Relaxed structures: Pnma MoO3(100) on Cmc21 K2S3(110)

6 cells of MoO3(100) on 2 of K2S3(110), with [010] along [001]; the film is strained by +4.8% and −0.4% in the plane and −2.2% along its normal. The learned potential PET-MAD placed the film on the substrate, for up to three pairs of terminations. DFT then relaxed up to 6 Å on each side of the interface, with the rest of the substrate held and the rest of the film rigid, and the same atoms of each slab alone.

The interface (32 K, 36 Mo, 108 O and 48 S atoms), relaxed in r2SCAN+rVV10:
224
Lattice="0 7.3464 0 -12.2609 0 0 0 0 57.6" pbc="T T F"
S -9.941 0.836 6.709
S -3.811 0.836 6.709
K -6.895 0.17 6.808
K -0.764 0.17 6.808
S -10.984 2.196 7.876
S -4.854 2.196 7.876
K -10.265 5.571 8.559
K -4.135 5.571 8.559
S -7.181 4.868 8.688
S -1.051 4.868 8.688
S -11.631 1.19 9.593
S -5.5 1.19 9.593
K -8.547 2.012 9.712
K -2.416 2.012 9.712
S -7.74 6.028 10.337
S -1.61 6.028 10.337
S -9.099 4.857 11.419
S -2.969 4.857 11.419
K -12.166 3.683 11.647
K -6.035 3.683 11.647
K -10.991 0.01 12.506
K -4.861 0.01 12.506
S -7.895 1.186 12.721
S -1.765 1.186 12.721
S -9.245 2.363 13.793
S -3.114 2.363 13.793
K -8.44 5.715 14.385
K -2.31 5.715 14.385
S -11.478 4.859 14.597
S -5.348 4.859 14.597
S -9.868 1.186 15.399
S -3.738 1.186 15.399
K -6.776 2.042 15.611
K -0.646 2.042 15.611
S -12.102 6.037 16.204
S -5.972 6.037 16.204
S -7.321 4.859 17.276
S -1.191 4.859 17.276
K -10.355 3.683 17.491
K -4.225 3.683 17.491
K -9.174 0.01 18.361
K -3.044 0.01 18.361
S -12.208 1.186 18.576
S -6.078 1.186 18.576
S -7.427 2.363 19.648
S -1.297 2.363 19.648
K -6.623 5.715 20.24
K -0.492 5.715 20.24
S -9.661 4.859 20.452
S -3.531 4.859 20.452
S -8.051 1.186 21.254
S -1.921 1.186 21.254
K -11.089 2.042 21.466
K -4.959 2.042 21.466
S -10.285 6.037 22.059
S -4.154 6.037 22.059
S -11.634 4.859 23.131
S -5.504 4.859 23.131
K -8.538 3.683 23.346
K -2.408 3.683 23.346
K -1.221 0.016 24.206
K -7.295 0.093 24.25
S -10.319 1.141 24.467
S -4.214 1.227 24.521
S -11.689 2.285 25.535
S -5.544 2.425 25.594
S -1.806 4.806 26.135
K -4.815 5.787 26.141
S -7.859 4.938 26.2
K -11.05 5.564 26.152
S -0.104 1.087 27.07
S -6.17 1.297 27.217
K -9.325 1.807 27.623
K -3.066 1.957 27.663
S -2.213 5.883 27.845
S -8.601 5.96 27.843
S -9.674 4.619 28.951
S -3.519 4.808 28.98
K -6.537 4.191 29.219
K -0.451 4.572 30.227
O -10.614 2.722 31.306
O -6.472 2.679 31.333
O -2.306 2.689 31.343
O -6.509 6.245 31.297
O -10.673 6.427 31.333
O -2.234 6.397 31.382
Mo -10.8 2.701 32.991
Mo -6.743 2.666 33.003
Mo -2.642 2.693 33.007
Mo -6.744 6.337 32.967
Mo -10.81 6.377 33.014
Mo -2.639 6.376 33.023
O -8.47 2.668 33.125
O -4.367 2.675 33.109
O -8.471 6.368 33.126
O -4.37 6.378 33.068
O -0.265 2.736 33.161
O -0.265 6.326 33.23
O -6.374 0.829 33.481
O -10.456 0.869 33.517
O -2.276 0.864 33.537
O -10.428 4.533 33.502
O -6.387 4.509 33.511
O -2.29 4.528 33.517
O -6.312 2.676 35.236
O -6.316 6.354 35.245
O -10.394 2.695 35.26
O -2.229 2.692 35.253
O -10.384 6.367 35.27
O -2.237 6.363 35.254
O -4.234 0.846 35.606
O -8.305 0.857 35.612
O -0.139 0.852 35.623
O -8.304 4.518 35.618
O -4.235 4.52 35.608
O -0.139 4.529 35.617
Mo -5.95 0.84 35.795
Mo -10.023 0.859 35.798
Mo -1.855 0.856 35.797
Mo -10.022 4.529 35.798
Mo -5.952 4.519 35.794
Mo -1.855 4.527 35.796
O -10.268 0.853 37.45
O -6.181 0.853 37.45
O -2.094 0.853 37.45
O -10.268 4.526 37.45
O -6.181 4.526 37.45
O -2.094 4.526 37.45
O -8.216 2.686 37.98
O -4.129 2.686 37.98
O -0.042 2.686 37.98
O -8.216 6.359 37.98
O -4.129 6.359 37.98
O -0.042 6.359 37.98
Mo -12.073 2.696 39.64
Mo -7.986 2.696 39.64
Mo -3.899 2.696 39.64
Mo -12.073 6.37 39.64
Mo -7.986 6.37 39.64
Mo -3.899 6.37 39.64
O -10.358 2.737 39.825
O -6.271 2.737 39.825
O -2.184 2.737 39.825
O -10.358 6.41 39.825
O -6.271 6.41 39.825
O -2.184 6.41 39.825
O -8.358 0.868 40.162
O -4.271 0.868 40.162
O -0.184 0.868 40.162
O -8.358 4.542 40.162
O -4.271 4.542 40.162
O -0.184 4.542 40.162
O -8.388 2.703 41.924
O -4.301 2.703 41.924
O -0.214 2.703 41.924
O -8.388 6.376 41.924
O -4.301 6.376 41.924
O -0.214 6.376 41.924
O -10.477 0.841 42.267
O -6.39 0.841 42.267
O -2.303 0.841 42.267
O -10.477 4.514 42.267
O -6.39 4.514 42.267
O -2.303 4.514 42.267
Mo -8.761 0.869 42.447
Mo -4.674 0.869 42.447
Mo -0.587 0.869 42.447
Mo -8.761 4.542 42.447
Mo -4.674 4.542 42.447
Mo -0.587 4.542 42.447
O -8.532 0.876 44.107
O -4.445 0.876 44.107
O -0.358 0.876 44.107
O -8.532 4.55 44.107
O -4.445 4.55 44.107
O -0.358 4.55 44.107
O -10.575 2.713 44.636
O -6.488 2.713 44.636
O -2.401 2.713 44.636
O -10.575 6.387 44.636
O -6.488 6.387 44.636
O -2.401 6.387 44.636
Mo -10.786 2.712 46.297
Mo -6.699 2.712 46.297
Mo -2.612 2.712 46.297
Mo -10.786 6.385 46.297
Mo -6.699 6.385 46.297
Mo -2.612 6.385 46.297
O -8.408 2.713 46.496
O -4.321 2.713 46.496
O -0.234 2.713 46.496
O -8.408 6.387 46.496
O -4.321 6.387 46.496
O -0.234 6.387 46.496
O -10.415 0.875 46.834
O -6.328 0.875 46.834
O -2.241 0.875 46.834
O -10.415 4.548 46.834
O -6.328 4.548 46.834
O -2.241 4.548 46.834
O -10.379 2.712 48.656
O -6.292 2.712 48.656
O -2.205 2.712 48.656
O -10.379 6.385 48.656
O -6.292 6.385 48.656
O -2.205 6.385 48.656
O -8.289 0.874 49.019
O -4.202 0.874 49.019
O -0.115 0.874 49.019
O -8.289 4.547 49.019
O -4.202 4.547 49.019
O -0.115 4.547 49.019
Mo -10.012 0.875 49.191
Mo -5.925 0.875 49.191
Mo -1.838 0.875 49.191
Mo -10.012 4.548 49.191
Mo -5.925 4.548 49.191
Mo -1.838 4.548 49.191
O -10.246 0.878 50.84
O -6.159 0.878 50.84
O -2.072 0.878 50.84
O -10.246 4.551 50.84
O -6.159 4.551 50.84
O -2.072 4.551 50.84

The strained slab of Pnma MoO3(100) alone (36 Mo and 108 O atoms), relaxed in r2SCAN+rVV10:
144
Lattice="0 7.3464 0 -12.2609 0 0 0 0 33.6" pbc="T T F"
O -10.595 2.698 7.088
O -6.502 2.69 7.09
O -2.419 2.696 7.089
O -10.591 6.371 7.089
O -6.506 6.364 7.088
O -2.417 6.369 7.089
Mo -10.834 2.698 8.738
Mo -6.747 2.69 8.739
Mo -2.66 2.695 8.739
Mo -10.834 6.371 8.739
Mo -6.747 6.363 8.739
Mo -2.66 6.368 8.739
O -8.466 2.69 8.909
O -4.38 2.696 8.903
O -0.292 2.699 8.902
O -8.466 6.363 8.903
O -4.379 6.369 8.905
O -0.292 6.371 8.905
O -10.468 0.862 9.27
O -6.381 0.853 9.271
O -2.294 0.859 9.27
O -10.468 4.535 9.27
O -6.381 4.527 9.271
O -2.294 4.532 9.27
O -10.395 2.701 11.028
O -6.309 2.702 11.03
O -2.222 2.702 11.029
O -10.396 6.375 11.029
O -6.308 6.375 11.029
O -2.221 6.375 11.029
O -8.305 0.865 11.374
O -4.218 0.864 11.375
O -0.131 0.865 11.375
O -8.305 4.537 11.374
O -4.218 4.538 11.375
O -0.131 4.539 11.375
Mo -10.019 0.864 11.553
Mo -5.932 0.865 11.553
Mo -1.845 0.865 11.553
Mo -10.019 4.538 11.553
Mo -5.932 4.538 11.554
Mo -1.845 4.538 11.553
O -10.258 0.865 13.208
O -6.171 0.865 13.208
O -2.084 0.865 13.208
O -10.258 4.538 13.208
O -6.171 4.538 13.208
O -2.084 4.538 13.208
O -8.205 2.698 13.738
O -4.118 2.698 13.738
O -0.031 2.698 13.738
O -8.205 6.371 13.738
O -4.118 6.371 13.738
O -0.031 6.371 13.738
Mo -12.062 2.708 15.398
Mo -7.975 2.708 15.398
Mo -3.888 2.708 15.398
Mo -12.062 6.382 15.398
Mo -7.975 6.382 15.398
Mo -3.888 6.382 15.398
O -10.347 2.749 15.583
O -6.26 2.749 15.583
O -2.173 2.749 15.583
O -10.347 6.422 15.583
O -6.26 6.422 15.583
O -2.173 6.422 15.583
O -8.348 0.88 15.92
O -4.261 0.88 15.92
O -0.174 0.88 15.92
O -8.348 4.553 15.92
O -4.261 4.553 15.92
O -0.174 4.553 15.92
O -8.377 2.715 17.682
O -4.29 2.715 17.682
O -0.203 2.715 17.682
O -8.377 6.388 17.682
O -4.29 6.388 17.682
O -0.203 6.388 17.682
O -10.466 0.853 18.025
O -6.379 0.853 18.025
O -2.292 0.853 18.025
O -10.466 4.526 18.025
O -6.379 4.526 18.025
O -2.292 4.526 18.025
Mo -8.751 0.881 18.204
Mo -4.664 0.881 18.204
Mo -0.577 0.881 18.204
Mo -8.751 4.554 18.204
Mo -4.664 4.554 18.204
Mo -0.577 4.554 18.204
O -8.521 0.888 19.865
O -4.434 0.888 19.865
O -0.347 0.888 19.865
O -8.521 4.561 19.865
O -4.434 4.561 19.865
O -0.347 4.561 19.865
O -10.564 2.725 20.394
O -6.478 2.725 20.394
O -2.39 2.725 20.394
O -10.564 6.399 20.394
O -6.478 6.399 20.394
O -2.39 6.399 20.394
Mo -10.775 2.724 22.055
Mo -6.688 2.724 22.055
Mo -2.601 2.724 22.055
Mo -10.775 6.397 22.055
Mo -6.688 6.397 22.055
Mo -2.601 6.397 22.055
O -8.398 2.725 22.254
O -4.311 2.725 22.254
O -0.224 2.725 22.254
O -8.398 6.399 22.254
O -4.311 6.399 22.254
O -0.224 6.399 22.254
O -10.404 0.887 22.591
O -6.318 0.887 22.591
O -2.231 0.887 22.591
O -10.404 4.56 22.591
O -6.318 4.56 22.591
O -2.231 4.56 22.591
O -10.368 2.724 24.414
O -6.281 2.724 24.414
O -2.195 2.724 24.414
O -10.368 6.397 24.414
O -6.281 6.397 24.414
O -2.195 6.397 24.414
O -8.278 0.886 24.777
O -4.191 0.886 24.777
O -0.104 0.886 24.777
O -8.278 4.559 24.777
O -4.191 4.559 24.777
O -0.104 4.559 24.777
Mo -10.001 0.887 24.949
Mo -5.914 0.887 24.949
Mo -1.827 0.887 24.949
Mo -10.001 4.56 24.949
Mo -5.914 4.56 24.949
Mo -1.827 4.56 24.949
O -10.235 0.89 26.598
O -6.148 0.89 26.598
O -2.061 0.89 26.598
O -10.235 4.563 26.598
O -6.148 4.563 26.598
O -2.061 4.563 26.598
